Relaxed structures from a DFT study of the bcc Mo(110) / about 10 Å of melt-quenched W2C / bcc Mo(110) junction

They can include metastable forms and reference structures, such as a clean host or a free molecule. Learned potentials proposed many of the starting structures, and made any amorphous part.

The stack (C22Mo120W44), relaxed in r2SCAN under constraints:
186
Lattice="8.9117 0 0 -4.4559 9.4523 0 0 0 43" pbc="T T F"
Mo 2.228 0 6.5
Mo 6.684 0 6.5
Mo 0 1.575 6.5
Mo 4.456 1.575 6.5
Mo 2.228 3.151 6.5
Mo 6.684 3.151 6.5
Mo 0 4.726 6.5
Mo 4.456 4.726 6.5
Mo -2.228 6.302 6.5
Mo 2.228 6.302 6.5
Mo 0 7.877 6.5
Mo 4.456 7.877 6.5
Mo 0 0 8.728
Mo 4.456 0 8.728
Mo 2.228 1.575 8.728
Mo 6.684 1.575 8.728
Mo 0 3.151 8.728
Mo 4.456 3.151 8.728
Mo -2.228 4.726 8.728
Mo 2.228 4.726 8.728
Mo 0 6.302 8.728
Mo 4.456 6.302 8.728
Mo -2.228 7.877 8.728
Mo 2.228 7.877 8.728
Mo 6.686 0.003 10.954
Mo -0.001 1.582 10.954
Mo 4.454 1.572 10.952
Mo 2.219 3.155 10.955
Mo 6.695 3.155 10.952
Mo 0.005 4.73 10.966
Mo 4.462 4.731 10.954
Mo -2.227 6.303 10.972
Mo 2.223 6.3 10.969
Mo -0.003 7.869 10.957
Mo 4.454 7.879 10.958
Mo -2.238 9.45 10.954
Mo 4.455 3.145 13.137
Mo -0.018 9.449 13.142
Mo 8.898 0.002 13.193
Mo 2.195 1.591 13.176
Mo 6.699 1.576 13.165
Mo 0.005 3.148 13.217
Mo -2.196 4.743 13.188
Mo 2.226 4.746 13.197
Mo 0.003 6.289 13.241
Mo 4.452 6.312 13.21
Mo -2.234 7.865 13.195
Mo 2.213 7.858 13.188
Mo 4.433 1.585 15.349
Mo 6.652 3.092 15.345
Mo 4.618 4.731 15.302
Mo -2.196 9.436 15.331
Mo 2.114 9.416 15.335
Mo 2.282 3.25 15.375
Mo 0.045 7.872 15.383
Mo 4.359 7.889 15.419
Mo -0.042 1.551 15.632
Mo -0.045 4.699 15.55
Mo -2.227 6.385 15.624
Mo 2.218 6.277 15.688
C 3.201 4.686 16.773
C 8.083 0.016 16.881
C 0.608 3.11 16.937
C -1.572 7.984 16.889
W 2.159 1.684 17.453
W 4.26 0.036 17.61
W 6.591 1.531 17.612
W 6.821 4.415 17.572
W 4.366 3.104 17.676
W -3.393 8.773 17.756
W 4.51 5.938 17.87
W -0.156 6.67 17.865
W 2.501 8.048 17.871
W 1.636 4.589 18.087
C 0.593 8.176 19.037
W 0.11 2.362 19.086
C 2.49 2.904 19.111
C 4.254 7.681 19.112
C 7.361 1.297 19.545
C 5.666 5.091 19.463
C 1.11 5.787 19.673
W -1.028 5.115 19.812
W 2.613 0.893 20.127
W -2.702 7.329 20.089
W 5.76 0.202 20.196
W 6.353 3.035 20.183
W 3.863 3.763 20.332
W 3.042 6.52 20.352
W 4.145 9.312 20.429
W 1.202 4.103 20.98
C 0.978 1.774 21.07
C 4.371 1.787 21.111
W 0.269 7.084 21.125
C -1.4 8.435 21.22
C 2.427 8.226 21.426
W 5.464 5.43 21.643
C 7.031 2.457 22.047
W 4.252 0.122 22.503
W -3.01 9.358 22.484
W 2.651 2.353 22.647
C 0.986 5.471 22.574
W -1.045 4.537 22.693
W 6.916 0.42 22.79
W 4.048 7.481 22.802
W -0.021 2.117 22.924
W 3.068 4.981 22.863
W 5.255 2.924 22.951
W -1.881 7.101 22.969
C 8.803 0.022 23.916
W 0.948 7 23.998
C 1.034 9.071 24.197
W 5.439 5.228 24.39
W 0.992 4.183 24.472
W -1.015 8.817 25.125
W 1.124 1.291 25.204
W 5.275 1.409 25.22
W -3.504 7.868 25.231
C 3.157 1.373 25.264
W 7.395 3.025 25.264
W 3.359 3.377 25.266
W 2.895 8.996 25.313
W -1.109 5.938 25.445
W 3.118 6.162 25.382
C 6.198 4.462 26.169
C 0.189 7.486 26.193
C 0.082 4.438 26.261
Mo 0.921 2.946 27.422
Mo 5.36 5.997 27.414
Mo 3.153 1.321 27.457
Mo 7.571 1.307 27.457
Mo 5.354 2.918 27.533
Mo 0.943 6.062 27.519
Mo 0.87 9.122 27.512
Mo -3.573 9.23 27.548
Mo 3.117 4.496 27.642
Mo -1.457 7.63 27.629
Mo 3.191 7.626 27.591
Mo -1.331 4.435 27.785
Mo 0.904 1.312 29.755
Mo 5.347 1.31 29.753
Mo -1.324 2.847 29.807
Mo 3.11 2.881 29.776
Mo 0.903 4.452 29.819
Mo 5.337 4.465 29.806
Mo 3.138 6.049 29.798
Mo -1.348 6.059 29.826
Mo -3.573 7.616 29.802
Mo 0.893 7.618 29.778
Mo -1.333 9.201 29.786
Mo 3.111 9.197 29.767
Mo 3.12 1.315 32.002
Mo 7.573 1.303 32.011
Mo 0.895 2.881 32.014
Mo 5.342 2.883 32.01
Mo -1.341 4.459 32.033
Mo 3.121 4.463 32.023
Mo 0.896 6.04 32.017
Mo 5.346 6.041 32.023
Mo -1.335 7.623 32.027
Mo 3.113 7.616 32.01
Mo -3.566 9.194 32.011
Mo 0.892 9.192 32.017
Mo 0.89 1.311 34.247
Mo 5.346 1.311 34.247
Mo -1.338 2.887 34.247
Mo 3.118 2.887 34.247
Mo 0.89 4.462 34.247
Mo 5.346 4.462 34.247
Mo -1.338 6.038 34.247
Mo 3.118 6.038 34.247
Mo -3.566 7.613 34.247
Mo 0.89 7.613 34.247
Mo -1.338 9.188 34.247
Mo 3.118 9.188 34.247
Mo 3.118 1.311 36.475
Mo 7.574 1.311 36.475
Mo 0.89 2.887 36.475
Mo 5.346 2.887 36.475
Mo -1.338 4.462 36.475
Mo 3.118 4.462 36.475
Mo 0.89 6.038 36.475
Mo 5.346 6.038 36.475
Mo -1.338 7.613 36.475
Mo 3.118 7.613 36.475
Mo -3.566 9.188 36.475
Mo 0.89 9.188 36.475

The stack (C22Mo120W44), relaxed in r2SCAN under constraints:
186
Lattice="8.9117 0 0 -4.4559 9.4523 0 0 0 43" pbc="T T F"
Mo 2.228 0 6.5
Mo 6.684 0 6.5
Mo 0 1.575 6.5
Mo 4.456 1.575 6.5
Mo 2.228 3.151 6.5
Mo 6.684 3.151 6.5
Mo 0 4.726 6.5
Mo 4.456 4.726 6.5
Mo -2.228 6.302 6.5
Mo 2.228 6.302 6.5
Mo 0 7.877 6.5
Mo 4.456 7.877 6.5
Mo 0 0 8.728
Mo 4.456 0 8.728
Mo 2.228 1.575 8.728
Mo 6.684 1.575 8.728
Mo 0 3.151 8.728
Mo 4.456 3.151 8.728
Mo -2.228 4.726 8.728
Mo 2.228 4.726 8.728
Mo 0 6.302 8.728
Mo 4.456 6.302 8.728
Mo -2.228 7.877 8.728
Mo 2.228 7.877 8.728
Mo 4.451 1.576 10.95
Mo 6.685 3.154 10.944
Mo 2.221 6.292 10.946
Mo 0.006 1.577 10.959
Mo 2.221 3.146 10.952
Mo -0.004 4.723 10.968
Mo 4.455 4.727 10.965
Mo -2.221 6.3 10.957
Mo -0.01 7.874 10.954
Mo 4.464 7.879 10.958
Mo 2.237 9.447 10.956
Mo -2.23 9.451 10.964
Mo 6.677 1.59 13.137
Mo 4.457 6.309 13.148
Mo 2.225 7.867 13.147
Mo 0.036 0.01 13.2
Mo 2.228 1.568 13.197
Mo 0 3.157 13.21
Mo 4.436 3.155 13.163
Mo -2.224 4.729 13.201
Mo 2.21 4.732 13.193
Mo -0.015 6.284 13.211
Mo -2.223 7.902 13.231
Mo -0.016 9.447 13.178
Mo -2.324 6.226 15.337
Mo 2.28 6.334 15.315
Mo 2.37 9.419 15.303
Mo 4.493 1.522 15.377
Mo -0.079 1.635 15.427
Mo 6.632 3.116 15.364
Mo 2.22 3.159 15.396
Mo 4.436 7.873 15.43
Mo 4.455 4.72 15.462
Mo 0.01 7.912 15.458
Mo 2.078 0.001 15.731
Mo -0.041 4.798 15.695
C 5.342 0.011 16.685
C 2.948 1.705 16.822
C 0.671 6.31 16.927
C -3.179 8.252 17.393
W 6.453 1.591 17.63
W 2.332 5.035 17.618
W -1.382 7.103 17.62
W 4.231 3.22 17.722
W 6.799 4.292 17.74
W 8.527 0.005 17.78
W 1.209 2.435 17.765
W 4.758 6.382 17.793
W 1.741 7.835 17.883
W 3.951 0.357 18.04
W 0.103 5.087 18.793
C 5.272 4.823 19.032
C 3.144 6.6 18.984
C 4.919 1.64 19.272
W -2.91 9.063 19.583
C 1.986 1.619 19.802
C 8.431 0.004 19.949
W -0.25 2.165 19.884
W -0.422 7.834 19.907
W 6.412 0.167 20.059
W 2.422 3.619 20.072
C -1.308 3.888 20.219
W -2.049 5.873 20.224
W 5.518 3.234 20.36
W 1.762 6.509 20.48
W 4.301 5.926 20.773
W 3.846 0.823 20.976
C 3.951 3.963 21.476
W 0.246 4.496 21.549
C 0.972 8.376 21.467
W 1.617 1.812 22.002
W -2.691 8.057 21.958
W 8.43 0.286 22.071
W 7.286 2.8 22.364
W -0.33 7.136 22.645
C 4.657 6.602 22.68
W 2.654 7.449 22.817
W 2.707 4.758 22.899
W 5.695 0.365 23.02
W -2.51 5.33 23.012
W 4.68 2.847 23.153
C 1.161 3.215 23.372
C -3.321 9.401 23.428
C 7.492 1.321 23.784
W 3.134 0.21 23.915
C 1.248 6.456 23.878
W 0.147 4.774 24.205
W 4.91 7.605 24.497
W 0.555 1.479 24.673
W 7.006 2.973 25.2
W 2.478 3.201 25.248
W 4.724 4.6 25.317
W 0.289 7.967 25.279
W -1.956 6.119 25.413
W 2.618 9.436 25.363
W 2.521 6.272 25.496
W 4.709 1.527 25.555
C -1.097 9.397 26.1
C -0.567 4.596 26.183
C 1.038 4.619 26.182
C 3.814 7.862 26.245
C -0.67 1.536 26.324
Mo 2.491 1.428 27.441
Mo 0.265 3.015 27.493
Mo 4.742 6.377 27.486
Mo -1.892 7.89 27.466
Mo -4.26 9.421 27.514
Mo 4.704 3.154 27.628
Mo 0.248 6.187 27.569
Mo 2.562 4.635 27.707
Mo -2.068 4.668 27.714
Mo 0.336 9.369 27.734
Mo 6.8 1.532 27.796
Mo 2.353 7.786 27.772
Mo 0.252 1.501 29.833
Mo 2.452 3.064 29.821
Mo -1.996 6.26 29.816
Mo 4.712 7.812 29.819
Mo -1.996 9.385 29.806
Mo 4.646 1.515 29.902
Mo 6.929 3.108 29.889
Mo 0.24 4.652 29.863
Mo 4.687 4.673 29.889
Mo 2.474 6.229 29.884
Mo 0.199 7.792 29.887
Mo 2.499 9.389 29.917
Mo 2.446 1.505 32.088
Mo 6.918 1.515 32.101
Mo 0.243 3.086 32.091
Mo 4.684 3.087 32.095
Mo -1.992 4.672 32.101
Mo 2.458 4.654 32.103
Mo 0.228 6.237 32.09
Mo 4.701 6.24 32.081
Mo -2.005 7.819 32.09
Mo 2.465 7.807 32.105
Mo -4.207 9.388 32.096
Mo 0.231 9.39 32.094
Mo 0.233 1.511 34.323
Mo 4.689 1.511 34.323
Mo 2.461 3.086 34.323
Mo 6.917 3.086 34.323
Mo 0.233 4.662 34.323
Mo 4.689 4.662 34.323
Mo -1.995 6.237 34.323
Mo 2.461 6.237 34.323
Mo 0.233 7.813 34.323
Mo 4.689 7.813 34.323
Mo -1.995 9.388 34.323
Mo 2.461 9.388 34.323
Mo 2.461 1.511 36.551
Mo 6.917 1.511 36.551
Mo 0.233 3.086 36.551
Mo 4.689 3.086 36.551
Mo -1.995 4.662 36.551
Mo 2.461 4.662 36.551
Mo 0.233 6.237 36.551
Mo 4.689 6.237 36.551
Mo -1.995 7.813 36.551
Mo 2.461 7.813 36.551
Mo -4.223 9.388 36.551
Mo 0.233 9.388 36.551

The stack (C22Mo120W44), relaxed in r2SCAN under constraints:
186
Lattice="8.9117 0 0 -4.4559 9.4523 0 0 0 43" pbc="T T F"
Mo 2.228 0 6.5
Mo 6.684 0 6.5
Mo 0 1.575 6.5
Mo 4.456 1.575 6.5
Mo 2.228 3.151 6.5
Mo 6.684 3.151 6.5
Mo 0 4.726 6.5
Mo 4.456 4.726 6.5
Mo -2.228 6.302 6.5
Mo 2.228 6.302 6.5
Mo 0 7.877 6.5
Mo 4.456 7.877 6.5
Mo 0 0 8.728
Mo 4.456 0 8.728
Mo 2.228 1.575 8.728
Mo 6.684 1.575 8.728
Mo 0 3.151 8.728
Mo 4.456 3.151 8.728
Mo -2.228 4.726 8.728
Mo 2.228 4.726 8.728
Mo 0 6.302 8.728
Mo 4.456 6.302 8.728
Mo -2.228 7.877 8.728
Mo 2.228 7.877 8.728
Mo 6.687 3.145 10.949
Mo -2.233 9.45 10.949
Mo 0.001 1.568 10.969
Mo 4.455 1.577 10.962
Mo 2.23 3.157 10.952
Mo 0.005 4.723 10.957
Mo 4.457 4.723 10.959
Mo -2.233 6.298 10.958
Mo 2.228 6.3 10.971
Mo 0.008 7.871 10.957
Mo 4.446 7.871 10.959
Mo 2.228 9.448 10.954
Mo 0.013 3.16 13.146
Mo -2.239 7.862 13.143
Mo 4.468 0.022 13.158
Mo 6.681 1.549 13.207
Mo 2.238 1.59 13.18
Mo 4.473 3.134 13.182
Mo -2.218 4.734 13.176
Mo 2.242 4.741 13.204
Mo 0.011 6.302 13.2
Mo 4.432 6.298 13.214
Mo 2.233 7.861 13.223
Mo 4.412 9.439 13.179
Mo -2.295 9.405 15.224
Mo 2.181 3.14 15.337
Mo 6.834 3.122 15.28
Mo 0.004 8.013 15.31
Mo 4.47 4.673 15.401
Mo 0.034 4.84 15.419
Mo -2.268 6.309 15.423
Mo 0.03 1.526 15.488
Mo 4.452 7.814 15.461
Mo 2.244 9.395 15.525
Mo 4.474 1.588 15.7
Mo 2.243 6.319 15.687
C 5.312 3.068 16.81
C -1.047 9.119 16.946
C 1.353 7.83 17.177
C 0.039 0.994 17.511
W 6.601 4.528 17.503
W -0.606 6.978 17.547
W 2.342 1.438 17.607
W 0.368 3.357 17.65
W 3.432 3.852 17.722
W 6.894 1.767 17.786
W 4.484 6.26 17.862
W -2.97 8.424 17.872
W 3.124 8.606 18.085
W 4.946 0.032 18.396
W 1.627 5.841 18.431
C -0.445 5.122 18.664
C 3.719 2.105 18.976
C 3.139 6.965 19.447
W -2.227 6.206 19.51
W 0.391 0.927 19.588
W -1.171 3.463 19.869
W 5.044 3.271 19.983
C -2.606 8.736 19.965
W 1.861 3.162 20.08
C 0.345 9.138 20.532
W 3.113 0.904 20.627
W 6.513 1.078 20.635
W 3.362 5.25 20.647
W 0.267 5.486 20.735
W 4.585 7.818 20.722
W 1.694 7.646 20.861
C 8.544 0.501 21.348
W -1.313 7.705 21.403
C 0.322 3.353 21.499
W 5.821 5.404 21.808
W 1.186 1.521 22.554
W 4.31 2.879 22.559
W -1.415 3.156 22.636
C 2.655 0.015 22.724
C 6.176 1.603 22.744
W 4.804 0.06 22.789
W 1.638 4.25 22.89
W 3.318 6.32 23.046
W 3.197 9.304 22.965
C 1.792 7.892 23.115
C -1.571 5.082 23.342
C -1.727 6.568 23.257
W 0.339 6.557 23.309
W -3.234 8.046 23.41
C 2.604 2.605 23.815
W 5.503 5.113 24.391
W 3.016 0.784 24.876
W 5.971 1.963 24.874
W -0.176 0.438 25.239
W 1.006 2.685 25.33
W 3.388 3.908 25.284
W -1.127 4.097 25.257
W 1.048 8.503 25.296
W -1.413 7.137 25.439
W 1.179 5.576 25.539
W 4.035 7.199 25.456
C -2.949 8.63 25.689
C 4.401 2.252 26.147
C 6.853 0.654 26.193
C 4.678 5.478 26.335
C 2.244 7.135 26.401
Mo 7.684 2.295 27.418
Mo 5.457 3.913 27.39
Mo 5.214 0.887 27.528
Mo 1.001 0.767 27.601
Mo -1.271 5.496 27.602
Mo -1.34 8.717 27.564
Mo 3.091 8.705 27.63
Mo 2.998 2.428 27.687
Mo 0.905 3.985 27.673
Mo 3.077 5.61 27.699
Mo 5.471 7.041 27.716
Mo 0.734 7.173 27.801
Mo 7.558 0.82 29.833
Mo 5.349 2.383 29.823
Mo -1.359 3.934 29.825
Mo 5.357 5.514 29.846
Mo 3.118 0.803 29.874
Mo 0.849 2.365 29.864
Mo 3.138 3.952 29.876
Mo 0.867 5.512 29.919
Mo -1.349 7.112 29.924
Mo 3.112 7.113 29.922
Mo -3.569 8.684 29.86
Mo 0.89 8.705 29.888
Mo 0.872 0.81 32.094
Mo 5.335 0.813 32.102
Mo 3.106 2.38 32.087
Mo 7.559 2.384 32.086
Mo 0.878 3.953 32.098
Mo 5.342 3.954 32.095
Mo -1.362 5.526 32.107
Mo 3.117 5.531 32.108
Mo 0.874 7.11 32.111
Mo 5.334 7.114 32.108
Mo -1.352 8.689 32.105
Mo 3.109 8.692 32.106
Mo 3.105 0.805 34.33
Mo 7.561 0.805 34.33
Mo 0.877 2.38 34.33
Mo 5.333 2.38 34.33
Mo -1.351 3.956 34.33
Mo 3.105 3.956 34.33
Mo 0.877 5.531 34.33
Mo 5.333 5.531 34.33
Mo -1.351 7.106 34.33
Mo 3.105 7.106 34.33
Mo -3.579 8.682 34.33
Mo 0.877 8.682 34.33
Mo 0.877 0.805 36.558
Mo 5.333 0.805 36.558
Mo 3.105 2.38 36.558
Mo 7.561 2.38 36.558
Mo 0.877 3.956 36.558
Mo 5.333 3.956 36.558
Mo -1.351 5.531 36.558
Mo 3.105 5.531 36.558
Mo 0.877 7.106 36.558
Mo 5.333 7.106 36.558
Mo -1.351 8.682 36.558
Mo 3.105 8.682 36.558

One of the parted halves (C6Mo60W10), relaxed in r2SCAN with the first 24 atoms held:
76
Lattice="8.9117 0 0 -4.4559 9.4523 0 0 0 43" pbc="T T F"
Mo 2.228 0 6.5
Mo 6.684 0 6.5
Mo 0 1.575 6.5
Mo 4.456 1.575 6.5
Mo 2.228 3.151 6.5
Mo 6.684 3.151 6.5
Mo 0 4.726 6.5
Mo 4.456 4.726 6.5
Mo -2.228 6.302 6.5
Mo 2.228 6.302 6.5
Mo 0 7.877 6.5
Mo 4.456 7.877 6.5
Mo 0 0 8.728
Mo 4.456 0 8.728
Mo 2.228 1.575 8.728
Mo 6.684 1.575 8.728
Mo 0 3.151 8.728
Mo 4.456 3.151 8.728
Mo -2.228 4.726 8.728
Mo 2.228 4.726 8.728
Mo 0 6.302 8.728
Mo 4.456 6.302 8.728
Mo -2.228 7.877 8.728
Mo 2.228 7.877 8.728
Mo 4.456 4.735 10.948
Mo -2.234 9.448 10.942
Mo 6.687 0.002 10.954
Mo 0.002 1.581 10.955
Mo 4.451 1.579 10.954
Mo 2.224 3.155 10.959
Mo 6.693 3.152 10.953
Mo 0.005 4.734 10.958
Mo -2.227 6.301 10.972
Mo 2.226 6.303 10.971
Mo -0.003 7.877 10.958
Mo 4.455 7.881 10.954
Mo -0.012 9.45 13.143
Mo 2.212 1.585 13.184
Mo 6.693 1.572 13.172
Mo 0 3.146 13.206
Mo 4.466 3.153 13.174
Mo -2.211 4.74 13.176
Mo 2.221 4.744 13.203
Mo 0.01 6.288 13.213
Mo 4.446 6.309 13.204
Mo -2.234 7.878 13.191
Mo 2.229 7.857 13.191
Mo 4.456 9.437 13.173
Mo 4.547 4.731 15.321
Mo 0.031 7.889 15.347
Mo 2.287 0.022 15.402
Mo 4.437 1.6 15.386
Mo 6.675 3.148 15.418
Mo 2.278 3.22 15.412
Mo -0.047 4.678 15.444
Mo 4.377 7.889 15.431
Mo 2.143 9.426 15.382
Mo 0.016 1.515 15.525
Mo -2.228 6.387 15.548
Mo 2.199 6.266 15.724
C 0.496 2.994 16.877
C -1.517 7.982 16.929
C 8.178 0.11 16.965
C 3.134 4.709 16.989
W 6.661 1.558 17.471
W 4.416 3.067 17.546
W 2.127 1.695 17.564
W 6.711 4.571 17.571
W 4.58 6.045 17.638
W 4.393 0 17.659
W -0.113 6.567 17.664
W -3.395 8.667 17.744
W 1.386 4.394 17.886
W 2.577 8.096 17.897
C 0.742 7.985 18.777
C 4.227 7.572 18.903

One of the parted halves (C16Mo60W34), relaxed in r2SCAN with the first 24 atoms held:
110
Lattice="8.9117 0 0 -4.4559 9.4523 0 0 0 43" pbc="T T F"
Mo 0.89 1.311 34.247
Mo 5.346 1.311 34.247
Mo -1.338 2.887 34.247
Mo 3.118 2.887 34.247
Mo 0.89 4.462 34.247
Mo 5.346 4.462 34.247
Mo -1.338 6.038 34.247
Mo 3.118 6.038 34.247
Mo -3.566 7.613 34.247
Mo 0.89 7.613 34.247
Mo -1.338 9.188 34.247
Mo 3.118 9.188 34.247
Mo 3.118 1.311 36.475
Mo 7.574 1.311 36.475
Mo 0.89 2.887 36.475
Mo 5.346 2.887 36.475
Mo -1.338 4.462 36.475
Mo 3.118 4.462 36.475
Mo 0.89 6.038 36.475
Mo 5.346 6.038 36.475
Mo -1.338 7.613 36.475
Mo 3.118 7.613 36.475
Mo -3.566 9.188 36.475
Mo 0.89 9.188 36.475
C 7.413 0.921 19.294
W 0.307 2.068 19.34
C 2.249 2.804 19.292
C 5.752 4.413 19.626
C 1.08 5.585 19.719
W -0.99 4.899 19.811
W -2.671 7.342 20.189
W 1.443 9.354 20.195
W 2.631 0.927 20.336
W 6.582 2.576 20.253
W 3.916 3.418 20.252
W 2.926 6.22 20.286
W 4.236 9.076 20.352
C 4.686 1.538 20.697
W 1.247 3.878 21.001
C -1.246 8.357 21.129
W 0.343 6.843 21.239
C 0.882 1.54 21.271
C 2.519 7.916 21.316
W 5.503 5.315 21.467
C 7.141 2.387 22.138
W 4.304 0.033 22.477
W -3.009 9.257 22.531
W 6.964 0.259 22.597
W -1.017 4.519 22.598
C 1.014 5.346 22.651
W 4.062 7.361 22.74
W 3.122 4.842 22.757
W 2.644 2.229 22.867
W 5.302 2.872 22.961
W -1.862 7.035 22.958
W -0.022 2.056 23.166
C 4.352 9.39 23.895
W 0.984 6.985 24.019
C 1.124 9.069 24.131
W 5.466 5.158 24.33
W 1.039 4.208 24.515
W -0.994 8.814 25.077
C 3.158 1.387 25.198
W 5.298 1.391 25.181
W -3.485 7.835 25.217
W 1.127 1.199 25.325
W 7.445 3.046 25.347
W 3.403 3.405 25.316
W 3.153 6.142 25.345
W 2.903 8.986 25.295
W -1.12 5.933 25.424
C 6.156 4.458 26.167
C 0.182 7.484 26.155
C 0.073 4.428 26.28
Mo 3.181 1.327 27.449
Mo 5.359 5.99 27.411
Mo 7.575 1.304 27.464
Mo 0.932 2.944 27.457
Mo 5.357 2.895 27.548
Mo 0.944 6.054 27.482
Mo 0.87 9.124 27.491
Mo -1.451 7.629 27.605
Mo 3.192 7.626 27.575
Mo -3.574 9.208 27.572
Mo 3.122 4.51 27.664
Mo -1.345 4.442 27.797
Mo 0.908 1.314 29.764
Mo 5.351 1.304 29.757
Mo -1.323 2.847 29.812
Mo 3.116 2.875 29.781
Mo 0.901 4.459 29.82
Mo 5.338 4.465 29.812
Mo 3.134 6.049 29.797
Mo -1.343 6.065 29.819
Mo -3.571 7.615 29.802
Mo 0.895 7.616 29.766
Mo -1.33 9.203 29.776
Mo 3.108 9.19 29.767
Mo 3.122 1.314 32.004
Mo 7.575 1.302 32.012
Mo 0.895 2.881 32.015
Mo 5.343 2.882 32.013
Mo -1.341 4.459 32.035
Mo 3.12 4.465 32.023
Mo 0.896 6.042 32.016
Mo 5.347 6.043 32.02
Mo -1.333 7.622 32.026
Mo 3.113 7.618 32.01
Mo -3.563 9.192 32.011
Mo 0.891 9.191 32.016

One of the parted halves (Mo48), relaxed in r2SCAN with the first 24 atoms held:
48
Lattice="8.9117 0 0 -4.4559 9.4523 0 0 0 43" pbc="T T F"
Mo 2.228 0 6.5
Mo 6.684 0 6.5
Mo 0 1.575 6.5
Mo 4.456 1.575 6.5
Mo 2.228 3.151 6.5
Mo 6.684 3.151 6.5
Mo 0 4.726 6.5
Mo 4.456 4.726 6.5
Mo -2.228 6.302 6.5
Mo 2.228 6.302 6.5
Mo 0 7.877 6.5
Mo 4.456 7.877 6.5
Mo 0 0 8.728
Mo 4.456 0 8.728
Mo 2.228 1.575 8.728
Mo 6.684 1.575 8.728
Mo 0 3.151 8.728
Mo 4.456 3.151 8.728
Mo -2.228 4.726 8.728
Mo 2.228 4.726 8.728
Mo 0 6.302 8.728
Mo 4.456 6.302 8.728
Mo -2.228 7.877 8.728
Mo 2.228 7.877 8.728
Mo 2.228 0 10.963
Mo 6.684 0 10.963
Mo 0 1.576 10.963
Mo 4.456 1.575 10.963
Mo 2.228 3.151 10.963
Mo 6.684 3.151 10.963
Mo 0 4.726 10.963
Mo 4.456 4.726 10.962
Mo -2.228 6.301 10.963
Mo 2.228 6.302 10.962
Mo 0 7.877 10.963
Mo 4.456 7.877 10.963
Mo 0 0 13.099
Mo 4.456 0 13.099
Mo 2.228 1.576 13.099
Mo 6.684 1.575 13.099
Mo 0 3.151 13.099
Mo 4.456 3.151 13.1
Mo -2.228 4.726 13.099
Mo 2.228 4.727 13.099
Mo 0 6.301 13.099
Mo 4.456 6.301 13.099
Mo -2.228 7.877 13.099
Mo 2.228 7.877 13.099

One of the parted halves (C22Mo72W44), relaxed in r2SCAN with the first 24 atoms held:
138
Lattice="8.9117 0 0 -4.4559 9.4523 0 0 0 43" pbc="T T F"
Mo 0.233 1.511 34.323
Mo 4.689 1.511 34.323
Mo 2.461 3.086 34.323
Mo 6.917 3.086 34.323
Mo 0.233 4.662 34.323
Mo 4.689 4.662 34.323
Mo -1.995 6.237 34.323
Mo 2.461 6.237 34.323
Mo 0.233 7.813 34.323
Mo 4.689 7.813 34.323
Mo -1.995 9.388 34.323
Mo 2.461 9.388 34.323
Mo 2.461 1.511 36.551
Mo 6.917 1.511 36.551
Mo 0.233 3.086 36.551
Mo 4.689 3.086 36.551
Mo -1.995 4.662 36.551
Mo 2.461 4.662 36.551
Mo 0.233 6.237 36.551
Mo 4.689 6.237 36.551
Mo -1.995 7.813 36.551
Mo 2.461 7.813 36.551
Mo -4.223 9.388 36.551
Mo 0.233 9.388 36.551
Mo 6.858 2.996 15.239
Mo -2.267 5.89 15.332
Mo 4.745 7.686 15.439
Mo -0.027 1.587 15.5
Mo 4.617 1.563 15.493
Mo 2.321 3.203 15.504
Mo 4.62 4.512 15.541
Mo 2.519 6.282 15.5
Mo 2.687 9.132 15.464
Mo -0.007 7.778 15.596
Mo -0.046 4.543 15.994
Mo 2.001 0.068 16.147
C 0.989 9.392 16.525
C 3.041 1.719 16.832
C 0.719 6.226 16.875
W 6.531 1.615 17.528
W -1.411 7.048 17.545
C -3.241 8.118 17.513
W 2.376 5.006 17.713
W 4.701 6.254 17.688
W 1.228 2.373 17.755
W 4.237 3.175 17.798
W 6.797 4.229 17.778
W 4.018 9.315 17.813
W 1.675 7.794 17.893
W 4.089 0.284 17.997
W 0.107 5.1 18.836
C 3.173 6.661 18.992
C 5.351 4.901 19.093
C 5.017 1.608 19.229
W -2.869 9.107 19.539
C 2 1.627 19.827
W -0.22 2.13 19.91
W -0.432 7.83 19.876
C 3.991 9.433 19.985
W 6.416 0.149 20.054
W 2.438 3.602 20.088
C -1.289 3.844 20.165
W -1.968 5.821 20.316
W 5.488 3.232 20.362
W 1.761 6.493 20.485
W 4.318 5.94 20.761
W 3.881 0.848 20.956
C 3.972 4.016 21.486
C 0.951 8.381 21.45
W 0.243 4.457 21.577
W -2.674 8.068 21.925
W 1.652 1.822 22.031
W 8.418 0.307 22.101
W 7.249 2.804 22.32
C 4.687 6.656 22.65
W -0.323 7.152 22.641
W 2.66 7.455 22.811
W 2.691 4.754 22.892
W 5.693 0.361 23.017
W 6.385 5.337 23.04
W 4.636 2.833 23.143
C 1.149 3.22 23.397
C -3.306 9.414 23.394
C 7.5 1.36 23.778
W 3.144 0.201 23.913
C 1.252 6.467 23.876
W 0.139 4.801 24.207
W 4.911 7.624 24.494
W 0.56 1.459 24.689
W 6.999 2.97 25.187
W 2.472 3.203 25.252
W 4.717 4.601 25.318
W 0.288 7.967 25.283
W 2.621 9.441 25.349
W -1.96 6.126 25.423
W 2.523 6.273 25.491
W 4.707 1.53 25.555
C -1.097 9.402 26.1
C -0.571 4.594 26.185
C 1.033 4.619 26.183
C 3.811 7.862 26.242
C -0.68 1.539 26.323
Mo 2.492 1.432 27.444
Mo 0.261 3.014 27.494
Mo 4.741 6.378 27.485
Mo -1.895 7.894 27.466
Mo -4.261 9.421 27.508
Mo 4.703 3.155 27.631
Mo 0.248 6.188 27.566
Mo 2.559 4.637 27.709
Mo -2.071 4.669 27.715
Mo 0.337 9.371 27.733
Mo 6.798 1.534 27.799
Mo 2.352 7.788 27.767
Mo 0.251 1.502 29.833
Mo 2.451 3.066 29.821
Mo -1.997 6.261 29.816
Mo 4.71 7.813 29.819
Mo -1.998 9.387 29.807
Mo 4.644 1.516 29.903
Mo 6.929 3.109 29.89
Mo 0.239 4.654 29.863
Mo 4.686 4.674 29.89
Mo 2.473 6.23 29.883
Mo 0.199 7.793 29.887
Mo 2.499 9.39 29.916
Mo 2.445 1.505 32.089
Mo 6.918 1.515 32.101
Mo 0.242 3.087 32.091
Mo 4.683 3.087 32.094
Mo -1.993 4.673 32.101
Mo 2.457 4.654 32.103
Mo 0.228 6.238 32.09
Mo 4.7 6.241 32.081
Mo -2.006 7.82 32.09
Mo 2.464 7.807 32.105
Mo -4.207 9.388 32.096
Mo 0.231 9.391 32.094
